Relaxed crystal structures

Zr2N2Te (P63/mmc), relaxed in r2SCAN:
{"group": "P6_3/mmc", "cell": {"a": 3.704, "c": 14.097}, "sites": [["Te", "2b", 0, 0, 0.25], ["Zr", "4f", "1/3", "2/3", 0.0906], ["N", "4f", "1/3", "2/3", 0.5625]]}

Zr3AsN3 (P63/mcm), relaxed in r2SCAN:
{"group": "P6_3/mcm", "cell": {"a": 6.268, "c": 13.407}, "sites": [["As", "4c", "1/3", "2/3", 0.25], ["Zr", "12k", 0.3467, 0, 0.0985], ["N", "12k", 0.3272, 0, 0.5672]]}

InRe3N6 (P6322), relaxed in r2SCAN:
{"group": "P6_322", "cell": {"a": 4.854, "c": 11.562}, "sites": [["In", "2c", "1/3", "2/3", 0.25], ["Re", "6g", 0.332, 0, 0], ["N", "12i", 0.6596, -0.0053, 0.108]]}

InRe3N6 (P6322), relaxed in r2SCANh:
{"group": "P6_322", "cell": {"a": 4.837, "c": 11.524}, "sites": [["In", "2c", "1/3", "2/3", 0.25], ["Re", "6g", 0.3321, 0, 0], ["N", "12i", 0.6596, -0.0053, 0.108]]}

ZrW2N4 (Pbcn), relaxed in r2SCAN:
{"group": "Pbcn", "cell": {"a": 10.969, "b": 5.771, "c": 5.025}, "sites": [["Zr", "4c", 0, 0.1841, 0.25], ["W", "8d", 0.2499, 0.1257, 0.5929], ["N", "8d", 0.1298, 0.119, 0.9264], ["N", "8d", 0.1366, 0.6211, 0.9272]]}

InRe3N6 (P-62m), relaxed in r2SCAN:
{"group": "P-62m", "cell": {"a": 4.851, "c": 5.843}, "sites": [["In", "1b", 0, 0, 0.5], ["Re", "3f", 0.3361, 0, 0], ["N", "6i", 0.6756, 0, 0.2137]]}

InRe3N6 (P63/mcm), relaxed in r2SCAN:
{"group": "P6_3/mcm", "cell": {"a": 4.855, "c": 11.569}, "sites": [["In", "2b", 0, 0, 0], ["Re", "6g", 0.336, 0, 0.25], ["N", "12k", 0.6746, 0, 0.1421]]}

InRe3N6 (P6322), relaxed in r2SCAN:
{"group": "P6_322", "cell": {"a": 4.86, "c": 11.573}, "sites": [["In", "2c", "1/3", "2/3", 0.25], ["Re", "2a", 0, 0, 0], ["Re", "4f", "1/3", "2/3", 0.9899], ["N", "12i", 0.3284, -0.0142, 0.1074]]}

InRe3N6 (P31), relaxed in r2SCAN:
{"group": "P3_1", "cell": {"a": 4.855, "c": 17.361}, "sites": [["In", "3a", 0.2299, 0.1157, 0.168], ["Re", "3a", 0.2309, 0.1149, 0.9966], ["Re", "3a", 0.5617, 0.7807, 0.0037], ["Re", "3a", 0.8967, 0.446, 0.0037], ["N", "3a", 0.9057, 0.1125, 0.0733], ["N", "3a", 0.2283, 0.7896, 0.0731], ["N", "3a", 0.5554, 0.4395, 0.0732], ["N", "3a", 0.8895, 0.1058, 0.9294], ["N", "3a", 0.2217, 0.7737, 0.9293], ["N", "3a", 0.5741, 0.4583, 0.9298]]}

InRe3N6 (I41/amd), relaxed in r2SCAN:
{"group": "I4_1/amd", "origin": 2, "cell": {"a": 5.966, "c": 25.345}, "sites": [["In", "4a", 0, 0.75, 0.125], ["Re", "4b", 0, 0.25, 0.375], ["Re", "8e", 0, 0.25, 0.0419], ["N", "8c", 0, 0, 0], ["N", "16h", 0, 0.0032, 0.6654]]}
